Trigonal GePTe3 from first principles

GePTe3 was built from GeSbTe3 (R-3; itself a constructed crystal) by replacing Sb by P.

Structure relaxed by rev-vdW-DF2 in the program VASP. Also run on that structure: v2-sregTM (VASP). Relaxed separately: the machine-learned potential MACE-MPA-0+D3(BJ).

Computing times, on virtual CPUs of a shared Intel Xeon server
Method | k-points | One run
rev-vdW-DF2 (VASP) | 4×4×4 | 2.5 min on 4 CPUs
v2-sregTM (VASP) | 4×4×4 | 5.7 min on 1 CPU
MACE-MPA-0+D3(BJ) | n/a | under 1 s on 1 CPU
One run is the wall time to compute the 10-atom cell from scratch, at fixed geometry with those k-points, plus any analysis of its bands, orbitals and charges, which differs between methods.

Spin-orbit coupling is left out of the properties listed below, though the crystal holds Te. The formation energy's elemental references include orthorhombic P. v2-sregTM is a simplified and regularised form of Tao and Mo's meta-GGA. v2-sregTM typically makes a semiconductor's gap 0.9 eV too narrow.

The crystal is trigonal (R-3). Its primitive cell in extended XYZ format, in Å:
10
Lattice="3.4823 2.0105 6.8414 -3.4823 2.0105 6.8414 0 -4.021 6.8414" pbc="T T T"
Ge 0 0 19.325
Ge 0 0 1.2
P 0 0 13.797
P 0 0 6.727
Te -0.926 2.064 8.671
Te 0.926 -2.064 11.853
Te 2.25 -0.23 8.671
Te -2.25 0.23 11.853
Te -1.324 -1.834 8.671
Te 1.324 1.834 11.853

At 0 K, MACE-MPA-0+D3(BJ) finds no imaginary vibration in a supercell of 80 atoms. In rev-vdW-DF2 it is unstable against its elements.

Method | Band gap (eV) | Formation energy (eV/atom) | Volume per atom (Å³) | Bulk modulus (GPa)
rev-vdW-DF2 | 0.00 | 0.092 | 28.74 | n/a
MACE-MPA-0+D3(BJ) | n/a | 0.091 | 28.04 | 31
v2-sregTM | 0.15 | n/a | n/a | n/a

It has no band gap in rev-vdW-DF2. r2SCAN+D3(BJ) in the program GPAW has no result, as its relaxation didn't settle in 14 steps.